Relaxed structures: InAs0.5625P0.4375/In0.9375Ga0.0625P on InP(001)

Each layer is strained to the substrate's lattice, and an alloy is one quasirandom cell.

A superlattice of the two layers (As15GaIn47P33), relaxed in r2SCAN:
96
Lattice="8.3226 0 0 0 8.3226 0 0 0 35.8317" pbc="T T T"
In 0.009 4.171 0.74
In 4.154 4.156 0.719
In 4.191 0.004 0.76
In 8.292 8.313 0.781
As 2.09 4.171 2.309
As 6.235 4.167 2.279
As 2.089 8.313 2.309
P 6.234 8.314 2.275
In 6.24 2.037 3.778
In 6.206 6.283 3.811
In 2.081 2.08 3.856
In 2.125 6.243 3.892
As 4.189 2.076 5.383
As 8.294 2.075 5.383
P 4.194 6.249 5.365
As 8.299 6.248 5.376
In 4.212 4.213 6.888
In 8.27 4.164 6.942
In 4.207 8.273 6.896
In 8.276 8.32 6.951
As 2.097 4.178 8.433
P 6.223 4.178 8.441
As 2.097 8.306 8.431
P 6.224 8.307 8.44
In 6.197 2.081 9.886
In 6.238 6.243 9.933
In 2.129 2.075 9.974
In 2.08 6.249 10.021
P 4.191 2.07 11.448
As 8.297 2.071 11.45
P 4.187 6.251 11.445
P 8.294 6.253 11.443
In 4.176 4.162 12.894
In 8.31 4.212 12.945
In 4.21 8.32 12.933
In 8.269 8.272 12.984
As 2.099 4.182 14.47
As 6.224 4.179 14.498
As 2.096 8.303 14.468
P 6.222 8.3 14.491
In 6.239 2.035 15.978
In 2.08 2.079 16.006
In 6.185 6.283 16.042
In 2.138 6.245 16.067
As 4.167 2.074 17.557
As 8.314 2.073 17.555
As 8.318 6.249 17.558
P 4.167 6.251 17.591
In 0.004 0.001 19.131
In 4.167 4.191 19.086
In 8.317 4.161 19.115
In 4.157 8.295 19.102
P 2.089 0.007 20.59
P 6.234 0 20.574
P 2.088 4.154 20.57
P 6.234 4.162 20.571
In 6.234 2.081 22.038
In 2.081 6.237 22.034
In 6.241 6.242 22.031
In 2.089 2.085 22.069
P 4.181 2.082 23.536
P 8.303 2.082 23.521
P 4.163 6.24 23.49
P 8.32 6.24 23.487
In 4.185 4.183 24.977
In 8.299 4.181 24.972
In 4.185 8.3 24.975
In 8.299 8.303 24.97
P 2.079 0 26.394
P 2.079 4.161 26.394
P 6.243 4.264 26.486
P 6.243 8.22 26.486
In 2.08 2.081 27.844
In 6.242 2.082 27.844
In 2.08 6.242 27.844
Ga 6.242 6.241 27.845
P 4.264 6.24 29.205
P 8.22 6.24 29.202
P 0 2.083 29.295
P 4.162 2.083 29.295
In 4.181 4.184 30.721
In 8.303 4.186 30.718
In 4.185 8.3 30.713
In 8.299 8.298 30.71
P 2.079 8.303 32.15
P 2.079 4.18 32.171
P 6.244 4.163 32.205
P 6.244 8.321 32.201
In 2.072 2.069 33.62
In 2.081 6.253 33.648
In 6.252 2.079 33.659
In 6.242 6.243 33.658
P 0.01 2.07 35.126
P 4.153 2.069 35.098
P 0.002 6.253 35.117
P 4.16 6.253 35.116
